Relaxed structures from a DFT study of C substituting for Si at the Σ5 (210)[001] symmetric tilt grain boundary in fluorite NiSi2

They can include metastable forms and reference structures, such as a clean host or a free molecule. Learned potentials proposed many of the starting structures, and made any amorphous part.

A periodic cell (CNi84Si167), relaxed in r2SCAN with the first 42 atoms held:
252
Lattice="10.7722 0 0 5.3861 12.0437 0 0 0 25.7388" pbc="T T T"
Si 12.147 4.046 0.102
Si 4.014 4.057 0.12
Ni 2.696 5.966 0.09
Si 9.455 10.068 0.102
Si 12.093 10.079 0.12
Ni 10.775 11.988 0.09
Si 9.263 4.115 0.163
Si 6.57 10.136 0.163
Si 6.797 3.93 0.279
Si 14.876 9.952 0.279
Ni 10.621 0.058 0.409
Ni 7.928 6.08 0.409
Si 1.195 1.73 1.262
Si 4.316 1.717 1.298
Si 9.155 1.817 1.287
Si 12.395 7.739 1.298
Si 6.462 7.84 1.287
Si 9.274 7.751 1.262
Ni 6.696 1.787 1.36
Ni 4.003 7.809 1.36
Ni 10.716 3.628 1.915
Ni 8.023 9.65 1.915
Ni 5.268 3.761 1.99
Ni 13.347 9.783 1.99
Si 3.988 5.501 23.761
Si 6.817 5.533 23.784
Si 9.336 5.643 23.813
Si 12.13 5.596 23.805
Si 12.068 11.523 23.761
Si 9.437 11.618 23.805
Si 14.896 11.555 23.784
Si 6.643 11.665 23.813
Ni 5.478 3.757 24.126
Ni 10.667 3.772 24.136
Ni 7.974 9.794 24.136
Ni 13.557 9.779 24.126
Si 9.615 1.795 24.716
Si 6.922 7.817 24.716
Si 6.573 1.77 24.83
Si 3.88 7.792 24.83
Si 2.765 2.062 25.245
Si 10.844 8.084 25.245
Si 12.141 5.443 2.299
Si 3.984 5.641 2.282
Si 9.445 11.465 2.304
Si 12.066 11.665 2.286
Si 6.721 5.473 2.419
Si 9.374 5.473 2.353
Si 6.68 11.493 2.358
Si 14.798 11.498 2.42
Ni 2.702 1.209 3.011
Ni 10.784 7.23 3.009
Ni 8.153 1.22 3.219
Ni 5.456 7.239 3.216
Si 6.718 2.994 3.593
Si 12.112 3.006 3.645
Si 9.429 9.04 3.626
Si 14.797 9.019 3.591
Si 4.014 3.025 3.692
Si 9.455 3.014 3.735
Si 6.752 9.047 3.719
Si 12.087 9.054 3.686
Ni 2.658 4.865 4.136
Ni 10.74 10.896 4.138
Ni 8.106 4.84 4.189
Ni 5.407 10.867 4.197
Si 1.388 0.588 4.834
Si 4.028 0.612 4.829
Si 9.464 6.612 4.824
Si 12.111 6.63 4.819
Si 6.735 0.584 4.873
Si 9.462 0.582 4.902
Si 4.031 6.603 4.864
Si 6.779 6.603 4.886
Ni 5.389 2.381 5.484
Ni 10.836 2.374 5.503
Ni 8.148 8.421 5.454
Ni 13.458 8.409 5.477
Si 4.037 4.216 5.971
Si 6.751 4.185 5.989
Si 9.456 4.198 5.997
Si 12.151 4.218 5.99
Si 6.767 10.229 5.997
Si 14.817 10.218 5.989
Si 9.46 10.25 5.99
Si 12.115 10.251 5.974
Ni 10.798 5.989 6.627
Ni 8.107 12.017 6.641
Ni 5.394 5.966 6.654
Ni 13.47 11.996 6.674
Si 6.748 7.777 7.187
Si 9.477 7.804 7.205
Si 9.454 1.736 7.265
Si 1.378 1.751 7.272
Si 4.078 1.762 7.291
Si 6.739 1.758 7.286
Si 4.057 7.779 7.253
Si 12.138 7.793 7.272
Ni 2.724 3.588 7.745
Ni 5.417 9.6 7.741
Ni 8.115 3.572 7.756
Ni 10.8 9.634 7.756
Si 6.744 5.325 8.445
Si 9.462 5.354 8.413
Si 12.165 5.376 8.398
Si 6.764 11.385 8.428
Si 9.441 11.401 8.442
Si 4.072 5.345 8.466
Si 12.163 11.382 8.499
Si 14.825 11.363 8.467
Ni 8.103 7.141 8.914
Ni 13.497 7.146 9.045
Ni 5.41 1.121 9.1
Ni 10.792 1.102 9.058
Si 1.371 2.958 9.541
Si 9.477 2.955 9.549
Si 6.768 8.925 9.522
Si 9.433 8.982 9.541
Si 4.03 2.961 9.63
Si 4.061 8.986 9.596
Si 12.171 9.025 9.595
Si 6.797 2.941 9.659
Ni 5.41 4.71 10.225
Ni 10.848 4.756 10.189
Ni 8.087 10.755 10.235
Ni 13.526 10.772 10.267
Si 9.464 6.579 10.705
Si 6.806 6.479 10.786
Si 1.273 0.467 10.935
Si 4.093 0.5 10.903
Si 6.755 0.457 10.937
Si 4.039 6.444 10.909
Si 12.201 6.55 10.876
Si 9.541 0.374 11.015
Ni 5.429 8.282 11.218
Ni 10.775 8.34 11.208
Ni 2.598 2.246 11.268
Ni 8.242 2.288 11.288
Si 6.522 10.2 11.821
Si 9.429 4.254 11.937
Si 9.615 10.25 11.947
Si 12.265 4.241 11.96
Si 5.261 3.948 12.331
Si 13.372 9.953 12.367
Ni 8.259 6.248 12.548
Ni 5.403 0.049 12.945
Ni 13.474 6.061 12.935
Si 4.082 1.952 12.993
Si 6.699 1.989 12.951
Si 12.128 7.948 13.012
Si 4.021 7.978 12.97
Si 6.841 7.975 12.978
Si 9.611 1.924 13.064
Si 1.254 2.081 13.149
Si 9.48 8.124 13.149
Ni 5.556 11.902 13.235
Si 7.021 10.175 14.15
Si 14.959 10.269 14.143
Si 6.66 4.164 14.249
Si 3.744 4.289 14.181
Ni 12.178 4.255 14.237
Ni 9.452 10.237 14.215
Si 11.844 10.322 14.174
C 7.821 5.594 14.322
Si 9.353 4.53 14.361
Ni 2.791 2.228 14.845
Ni 8.103 2.349 14.775
Ni 5.466 8.349 14.794
Ni 10.922 8.317 14.881
Si 4.094 0.353 15.144
Si 6.71 0.542 15.171
Si 9.474 0.535 15.218
Si 12.112 6.414 15.187
Si 3.983 6.572 15.178
Si 1.339 0.52 15.277
Si 6.782 6.573 15.488
Ni 13.471 10.81 15.894
Ni 5.262 4.77 15.974
Ni 10.754 4.776 16.106
Ni 7.998 10.811 16.079
Si 1.368 3.009 16.467
Si 6.709 2.992 16.535
Si 4.056 9.014 16.517
Si 9.425 8.974 16.471
Si 4.003 2.947 16.601
Si 9.388 3.029 16.573
Si 6.73 9.001 16.625
Si 12.141 8.999 16.587
Ni 5.403 1.125 17.003
Ni 13.511 7.173 17.043
Ni 10.739 1.182 17.05
Ni 8.028 7.25 17.284
Si 6.694 5.428 17.73
Si 9.398 5.473 17.739
Si 9.424 11.416 17.734
Si 12.134 11.425 17.7
Si 14.768 11.459 17.705
Si 3.999 5.388 17.768
Si 12.112 5.437 17.762
Si 6.692 11.461 17.76
Ni 2.664 3.601 18.401
Ni 8.002 3.619 18.363
Ni 5.316 9.675 18.375
Ni 10.791 9.666 18.383
Si 1.308 1.81 18.869
Si 4.047 1.777 18.86
Si 6.69 1.783 18.867
Si 9.392 1.819 18.864
Si 4.021 7.817 18.877
Si 12.125 7.821 18.863
Si 9.447 7.863 18.932
Si 6.665 7.866 18.967
Ni 2.687 0.038 19.534
Ni 8.051 0.03 19.512
Ni 5.35 6.035 19.538
Ni 10.792 6.072 19.576
Si 6.7 4.251 20.143
Si 9.404 4.293 20.088
Si 6.718 10.295 20.121
Si 14.767 10.29 20.139
Si 4.006 4.235 20.174
Si 12.101 4.257 20.171
Si 9.421 10.281 20.156
Si 12.105 10.274 20.171
Ni 5.365 2.407 20.645
Ni 10.723 2.443 20.629
Ni 13.454 8.434 20.646
Ni 8.054 8.482 20.686
Si 6.725 0.64 21.313
Si 1.34 0.697 21.327
Si 9.388 0.66 21.299
Si 4.018 6.656 21.327
Si 6.709 6.679 21.309
Si 9.427 6.719 21.344
Si 3.998 0.664 21.365
Si 12.094 6.688 21.385
Ni 8.073 4.921 21.896
Ni 5.371 10.947 21.894
Ni 2.676 4.888 21.966
Ni 10.757 10.922 21.953
Si 6.74 3.053 22.424
Si 9.391 3.097 22.408
Si 6.691 9.128 22.431
Si 14.822 9.078 22.427
Si 4.041 3.041 22.515
Si 12.067 3.079 22.505
Si 9.39 9.111 22.529
Si 12.119 9.071 22.514
Ni 2.649 1.306 23.132
Ni 8.066 1.267 23.115
Ni 5.374 7.29 23.113
Ni 10.736 7.331 23.141

A periodic cell (CNi84Si167), relaxed in r2SCAN with the first 42 atoms held:
252
Lattice="10.7722 0 0 5.3861 12.0437 0 0 0 25.7388" pbc="T T T"
Si 12.147 4.046 0.102
Si 4.014 4.057 0.12
Ni 2.696 5.966 0.09
Si 9.455 10.068 0.102
Si 12.093 10.079 0.12
Ni 10.775 11.988 0.09
Si 9.263 4.115 0.163
Si 6.57 10.136 0.163
Si 6.797 3.93 0.279
Si 14.876 9.952 0.279
Ni 10.621 0.058 0.409
Ni 7.928 6.08 0.409
Si 1.195 1.73 1.262
Si 4.316 1.717 1.298
Si 9.155 1.817 1.287
Si 12.395 7.739 1.298
Si 6.462 7.84 1.287
Si 9.274 7.751 1.262
Ni 6.696 1.787 1.36
Ni 4.003 7.809 1.36
Ni 10.716 3.628 1.915
Ni 8.023 9.65 1.915
Ni 5.268 3.761 1.99
Ni 13.347 9.783 1.99
Si 3.988 5.501 23.761
Si 6.817 5.533 23.784
Si 9.336 5.643 23.813
Si 12.13 5.596 23.805
Si 12.068 11.523 23.761
Si 9.437 11.618 23.805
Si 14.896 11.555 23.784
Si 6.643 11.665 23.813
Ni 5.478 3.757 24.126
Ni 10.667 3.772 24.136
Ni 7.974 9.794 24.136
Ni 13.557 9.779 24.126
Si 9.615 1.795 24.716
Si 6.922 7.817 24.716
Si 6.573 1.77 24.83
Si 3.88 7.792 24.83
Si 2.765 2.062 25.245
Si 10.844 8.084 25.245
Si 12.129 5.446 2.309
Si 3.977 5.638 2.292
Si 9.434 11.474 2.302
Si 12.059 11.66 2.292
Si 6.711 5.477 2.413
Si 9.365 5.47 2.357
Si 6.672 11.494 2.362
Si 14.794 11.496 2.423
Ni 2.684 1.214 3.013
Ni 10.766 7.233 3.006
Ni 8.145 1.215 3.223
Ni 5.449 7.241 3.218
Si 6.703 2.988 3.597
Si 9.408 9.033 3.645
Si 14.791 9.022 3.583
Si 3.993 3.034 3.687
Si 9.441 3.02 3.735
Si 12.098 3.014 3.658
Si 6.743 9.046 3.729
Si 12.061 9.063 3.668
Ni 2.638 4.87 4.149
Ni 10.717 10.898 4.139
Ni 8.081 4.836 4.183
Ni 5.396 10.867 4.208
Si 1.363 0.603 4.838
Si 4.001 0.613 4.828
Si 9.432 6.61 4.815
Si 12.082 6.636 4.823
Si 6.714 0.584 4.878
Si 9.448 0.585 4.913
Si 4.01 6.612 4.863
Si 6.759 6.598 4.894
Ni 13.427 8.43 5.433
Ni 5.352 2.378 5.475
Ni 10.813 2.392 5.511
Ni 8.118 8.408 5.492
Si 4.006 4.218 5.981
Si 6.706 4.188 5.978
Si 9.418 4.204 6.002
Si 12.127 4.239 6.028
Si 6.75 10.235 6.01
Si 14.793 10.216 5.997
Si 9.42 10.264 5.986
Si 12.084 10.252 5.981
Ni 10.751 5.994 6.603
Ni 8.075 12.034 6.635
Ni 5.362 5.971 6.657
Ni 13.446 11.996 6.683
Si 4.043 7.815 7.193
Si 6.712 7.771 7.235
Si 12.07 7.815 7.233
Si 6.696 1.745 7.281
Si 9.416 1.749 7.26
Si 1.355 1.776 7.285
Si 4.044 1.774 7.296
Si 9.44 7.789 7.255
Ni 8.046 3.571 7.733
Ni 10.745 9.658 7.749
Ni 2.701 3.598 7.772
Ni 5.395 9.615 7.756
Si 9.41 5.375 8.394
Si 6.721 11.415 8.422
Si 9.394 11.423 8.44
Si 6.703 5.339 8.457
Si 4.022 5.37 8.488
Si 12.09 5.421 8.463
Si 12.142 11.345 8.526
Si 14.788 11.357 8.478
Ni 13.474 7.211 8.885
Ni 10.759 1.124 9.049
Ni 8.057 7.152 8.996
Ni 5.388 1.112 9.097
Si 9.39 2.926 9.526
Si 6.713 8.951 9.55
Si 9.354 9.037 9.516
Si 6.748 2.943 9.644
Si 4.023 2.995 9.641
Si 12.083 3.035 9.583
Si 4.034 8.932 9.634
Si 12.074 8.953 9.649
Ni 10.656 4.719 10.178
Ni 8.018 10.824 10.236
Ni 5.407 4.742 10.265
Ni 13.51 10.733 10.282
Si 3.927 6.489 10.773
Si 4.059 0.55 10.904
Si 6.868 6.381 10.931
Si 9.38 6.534 10.858
Si 6.704 0.403 10.96
Si 9.499 0.387 10.956
Si 1.235 0.538 10.958
Ni 10.54 8.398 11.242
Ni 8.16 2.242 11.278
Ni 2.593 2.321 11.269
Ni 5.457 8.2 11.276
C 13.148 6.135 11.738
Si 9.19 4.258 11.834
Si 6.526 10.219 11.845
Si 12.273 4.489 11.882
Si 9.486 10.316 11.973
Si 13.39 9.796 12.326
Si 5.29 3.99 12.386
Si 12.267 7.656 12.507
Ni 5.365 0.073 12.992
Si 9.614 1.91 13.014
Si 4.064 1.986 12.996
Si 6.679 1.996 12.965
Si 6.881 7.898 13.045
Si 1.28 2.153 13.134
Si 4.127 7.963 13.09
Si 9.352 8.066 13.125
Ni 5.545 11.934 13.244
Ni 8.218 5.939 13.34
Ni 2.88 6.155 13.675
Si 9.76 4.182 14.138
Si 7.088 10.196 14.145
Si 11.887 10.287 14.101
Si 14.98 10.252 14.122
Ni 12.148 4.197 14.208
Si 6.874 4.265 14.154
Ni 9.5 10.205 14.232
Si 3.838 4.228 14.293
Ni 10.957 8.224 14.749
Ni 8.157 2.367 14.765
Ni 2.815 2.223 14.873
Ni 5.568 8.459 14.866
Si 6.734 0.532 15.137
Si 4.131 0.368 15.151
Si 9.508 0.518 15.194
Si 1.367 0.512 15.258
Si 12.171 6.422 15.336
Si 6.825 6.546 15.259
Si 9.497 6.546 15.278
Si 4.18 6.64 15.404
Ni 13.492 10.805 15.87
Ni 5.456 4.766 15.964
Ni 10.725 4.772 16.118
Ni 8.069 10.836 16.095
Si 9.504 9.025 16.4
Si 1.382 2.996 16.475
Si 6.802 2.975 16.539
Si 4.087 9.027 16.536
Si 12.191 8.959 16.497
Si 4.098 2.963 16.572
Si 9.414 2.978 16.603
Si 6.797 9.044 16.658
Ni 5.466 1.137 17.001
Ni 10.765 1.151 17.052
Ni 8.126 7.189 17.069
Ni 13.544 7.19 17.151
Si 4.087 5.393 17.733
Si 6.77 5.414 17.744
Si 12.17 11.408 17.679
Si 14.795 11.434 17.698
Si 9.477 11.452 17.745
Si 9.42 5.416 17.792
Si 12.163 5.426 17.762
Si 6.731 11.454 17.762
Ni 10.817 9.627 18.31
Ni 2.729 3.616 18.36
Ni 8.066 3.607 18.405
Ni 5.36 9.657 18.389
Si 1.353 1.817 18.856
Si 4.088 1.782 18.853
Si 6.73 1.778 18.871
Si 9.435 1.787 18.877
Si 4.052 7.835 18.944
Si 6.747 7.828 18.877
Si 9.456 7.842 18.872
Si 12.158 7.828 18.901
Ni 2.719 0.046 19.534
Ni 8.076 0.006 19.505
Ni 5.404 6.042 19.52
Ni 10.803 6.061 19.552
Si 6.729 4.247 20.147
Si 9.442 4.274 20.136
Si 6.744 10.31 20.13
Si 9.449 10.274 20.12
Si 12.116 10.255 20.146
Si 14.802 10.273 20.147
Si 4.043 4.242 20.168
Si 12.141 4.247 20.154
Ni 5.39 2.407 20.643
Ni 10.77 2.429 20.631
Ni 8.076 8.467 20.629
Ni 13.465 8.447 20.689
Si 6.742 0.63 21.305
Si 1.371 0.685 21.334
Si 9.41 0.651 21.297
Si 4.05 6.66 21.314
Si 6.732 6.679 21.311
Si 9.443 6.711 21.335
Si 4.016 0.67 21.37
Si 12.102 6.694 21.378
Ni 8.086 4.917 21.91
Ni 5.391 10.944 21.907
Ni 10.763 10.916 21.934
Ni 2.69 4.896 21.951
Si 6.75 3.051 22.43
Si 9.409 3.084 22.409
Si 4.064 9.082 22.446
Si 6.715 9.113 22.409
Si 4.051 3.041 22.51
Si 12.089 3.081 22.514
Si 9.394 9.108 22.512
Si 12.124 9.072 22.521
Ni 2.661 1.307 23.138
Ni 8.074 1.264 23.111
Ni 5.385 7.287 23.113
Ni 10.735 7.33 23.137

A periodic cell (CNi84Si167), relaxed in r2SCAN with the first 42 atoms held:
252
Lattice="10.7722 0 0 5.3861 12.0437 0 0 0 25.7388" pbc="T T T"
Si 12.147 4.046 0.102
Si 4.014 4.057 0.12
Ni 2.696 5.966 0.09
Si 9.455 10.068 0.102
Si 12.093 10.079 0.12
Ni 10.775 11.988 0.09
Si 9.263 4.115 0.163
Si 6.57 10.136 0.163
Si 6.797 3.93 0.279
Si 14.876 9.952 0.279
Ni 10.621 0.058 0.409
Ni 7.928 6.08 0.409
Si 1.195 1.73 1.262
Si 4.316 1.717 1.298
Si 9.155 1.817 1.287
Si 12.395 7.739 1.298
Si 6.462 7.84 1.287
Si 9.274 7.751 1.262
Ni 6.696 1.787 1.36
Ni 4.003 7.809 1.36
Ni 10.716 3.628 1.915
Ni 8.023 9.65 1.915
Ni 5.268 3.761 1.99
Ni 13.347 9.783 1.99
Si 3.988 5.501 23.761
Si 6.817 5.533 23.784
Si 9.336 5.643 23.813
Si 12.13 5.596 23.805
Si 12.068 11.523 23.761
Si 9.437 11.618 23.805
Si 14.896 11.555 23.784
Si 6.643 11.665 23.813
Ni 5.478 3.757 24.126
Ni 10.667 3.772 24.136
Ni 7.974 9.794 24.136
Ni 13.557 9.779 24.126
Si 9.615 1.795 24.716
Si 6.922 7.817 24.716
Si 6.573 1.77 24.83
Si 3.88 7.792 24.83
Si 2.765 2.062 25.245
Si 10.844 8.084 25.245
Si 12.143 5.445 2.307
Si 3.992 5.646 2.291
Si 9.453 11.464 2.307
Si 12.069 11.665 2.288
Si 6.724 5.474 2.424
Si 9.376 5.474 2.361
Si 6.683 11.497 2.355
Si 14.802 11.496 2.422
Ni 2.708 1.211 3.01
Ni 10.783 7.233 3.014
Ni 8.154 1.22 3.223
Ni 5.47 7.245 3.224
Si 1.353 3.018 3.635
Si 6.721 3 3.597
Si 9.427 9.034 3.647
Si 14.804 9.02 3.592
Si 4.015 3.032 3.694
Si 9.455 3.023 3.731
Si 6.771 9.042 3.742
Si 12.098 9.048 3.695
Ni 2.666 4.875 4.143
Ni 10.749 10.889 4.144
Ni 8.107 4.846 4.202
Ni 5.416 10.867 4.194
Si 1.395 0.591 4.829
Si 4.044 0.613 4.82
Si 9.474 6.614 4.838
Si 12.115 6.639 4.831
Si 6.738 0.584 4.882
Si 9.476 0.586 4.899
Si 4.052 6.606 4.878
Si 6.784 6.61 4.909
Ni 5.387 2.39 5.489
Ni 10.85 2.396 5.479
Ni 8.162 8.411 5.516
Ni 13.478 8.406 5.479
Si 4.046 4.234 5.983
Si 6.753 4.194 6.003
Si 9.467 4.21 6.009
Si 12.163 4.232 5.999
Si 6.773 10.231 6.003
Si 9.489 10.246 6.01
Si 12.136 10.244 5.982
Si 14.836 10.213 5.992
Ni 10.81 6.003 6.64
Ni 8.127 12.017 6.624
Ni 5.406 5.978 6.679
Ni 13.485 11.996 6.676
Si 1.419 1.779 7.228
Si 9.464 1.752 7.226
Si 4.078 1.776 7.293
Si 6.759 1.763 7.278
Si 4.058 7.785 7.285
Si 6.771 7.762 7.262
Si 9.488 7.791 7.282
Si 12.172 7.794 7.295
Ni 2.732 3.62 7.766
Ni 8.124 3.58 7.762
Ni 5.423 9.604 7.759
Ni 10.852 9.627 7.777
Si 9.47 5.37 8.429
Si 12.146 5.396 8.444
Si 6.795 11.382 8.41
Si 9.495 11.406 8.404
Si 6.759 5.343 8.48
Si 4.095 5.371 8.513
Si 12.2 11.378 8.532
Si 14.831 11.356 8.469
Ni 10.842 1.118 8.965
Ni 5.432 1.13 9.079
Ni 8.119 7.132 9.056
Ni 13.5 7.156 9.087
Si 9.488 2.918 9.538
Si 6.791 8.967 9.526
Si 9.482 8.981 9.549
Si 1.369 2.979 9.553
Si 4.091 3.003 9.612
Si 6.794 2.953 9.65
Si 4.091 8.98 9.669
Si 12.177 9.022 9.694
Ni 10.793 4.754 10.232
Ni 8.173 10.778 10.176
Ni 5.445 4.746 10.271
Ni 13.555 10.781 10.33
Si 9.604 0.437 10.805
Si 1.398 0.526 10.813
Si 4.117 0.541 10.893
Si 9.381 6.516 10.93
Si 12.189 6.559 10.898
Si 6.733 0.419 10.96
Si 6.851 6.401 10.986
Si 4.055 6.512 10.975
Ni 2.676 2.333 11.236
Ni 5.531 8.284 11.248
Ni 8.21 2.234 11.262
Ni 10.723 8.301 11.287
Si 9.236 4.221 11.849
Si 6.72 10.195 11.813
Si 12.308 4.268 11.941
Si 9.592 10.273 11.96
Si 5.281 3.974 12.368
Si 13.762 10.464 12.682
Ni 5.781 12.023 12.824
Ni 5.357 0.063 12.987
Si 4.057 1.972 13.005
Si 6.685 1.995 12.966
Ni 13.466 6.176 12.965
Si 12.142 8.062 13.036
Si 4.022 8.22 13.006
Si 9.408 1.574 13.063
Si 1.324 2.09 13.13
Si 6.851 7.965 13.051
Si 9.36 8.103 13.147
Ni 8.177 6.025 13.186
C 14.738 11.782 13.585
Si 9.649 4.147 14.142
Si 6.863 4.326 14.13
Ni 12.127 4.22 14.183
Si 3.743 4.342 14.165
Si 6.92 10.269 14.188
Ni 9.405 10.251 14.215
Si 11.814 10.3 14.171
Ni 8.087 2.437 14.813
Ni 5.472 8.39 14.816
Ni 2.815 2.278 14.867
Ni 10.817 8.254 14.875
Si 12.16 6.409 15.135
Si 4.069 0.384 15.169
Si 1.345 0.542 15.233
Si 6.655 0.583 15.21
Si 6.766 6.571 15.242
Si 4.005 6.652 15.152
Si 9.217 0.413 15.321
Si 9.39 6.524 15.26
Ni 5.346 4.827 15.889
Ni 13.228 10.795 16.032
Ni 10.688 4.79 16.056
Ni 8.015 10.834 16.099
Si 6.692 3.021 16.531
Si 12.101 3 16.45
Si 9.407 9.04 16.49
Si 14.77 9.065 16.453
Si 4.046 3.01 16.576
Si 9.38 2.996 16.596
Si 6.689 9.03 16.608
Si 12.065 8.958 16.59
Ni 10.693 1.122 16.982
Ni 5.373 1.168 17.048
Ni 13.468 7.158 17.012
Ni 8.05 7.183 17.073
Si 4.018 5.407 17.697
Si 6.674 5.429 17.703
Si 12.096 5.428 17.73
Si 14.716 11.395 17.682
Si 9.388 5.427 17.762
Si 12.031 11.431 17.8
Si 6.673 11.453 17.764
Si 9.402 11.454 17.769
Ni 2.655 3.622 18.355
Ni 8.007 3.637 18.369
Ni 10.715 9.63 18.406
Ni 5.315 9.653 18.376
Si 1.292 1.804 18.826
Si 9.386 1.796 18.846
Si 3.988 7.823 18.834
Si 4.016 1.807 18.874
Si 6.693 1.795 18.875
Si 6.686 7.83 18.874
Si 9.378 7.828 18.883
Si 12.112 7.812 18.862
Ni 8.05 0.024 19.525
Ni 2.665 0.051 19.549
Ni 5.338 6.04 19.503
Ni 10.759 6.064 19.541
Si 6.691 4.264 20.136
Si 9.395 4.276 20.115
Si 6.693 10.299 20.12
Si 14.774 10.277 20.142
Si 3.994 4.24 20.15
Si 12.099 4.26 20.15
Si 9.38 10.281 20.174
Si 12.081 10.262 20.165
Ni 5.361 2.418 20.643
Ni 10.729 2.434 20.608
Ni 13.442 8.434 20.638
Ni 8.017 8.456 20.64
Si 6.717 0.645 21.32
Si 1.332 0.695 21.34
Si 9.391 0.651 21.302
Si 4.022 6.662 21.305
Si 6.683 6.668 21.298
Si 9.415 6.715 21.334
Si 3.991 0.673 21.364
Si 12.076 6.688 21.362
Ni 8.064 4.921 21.902
Ni 5.371 10.94 21.911
Ni 2.67 4.898 21.951
Ni 10.747 10.924 21.951
Si 6.737 3.053 22.425
Si 9.391 3.093 22.405
Si 6.689 9.114 22.42
Si 14.813 9.07 22.424
Si 4.036 3.051 22.514
Si 12.068 3.08 22.497
Si 9.373 9.101 22.507
Si 12.117 9.07 22.51
Ni 2.65 1.309 23.136
Ni 8.067 1.269 23.117
Ni 5.369 7.285 23.116
Ni 10.73 7.331 23.132
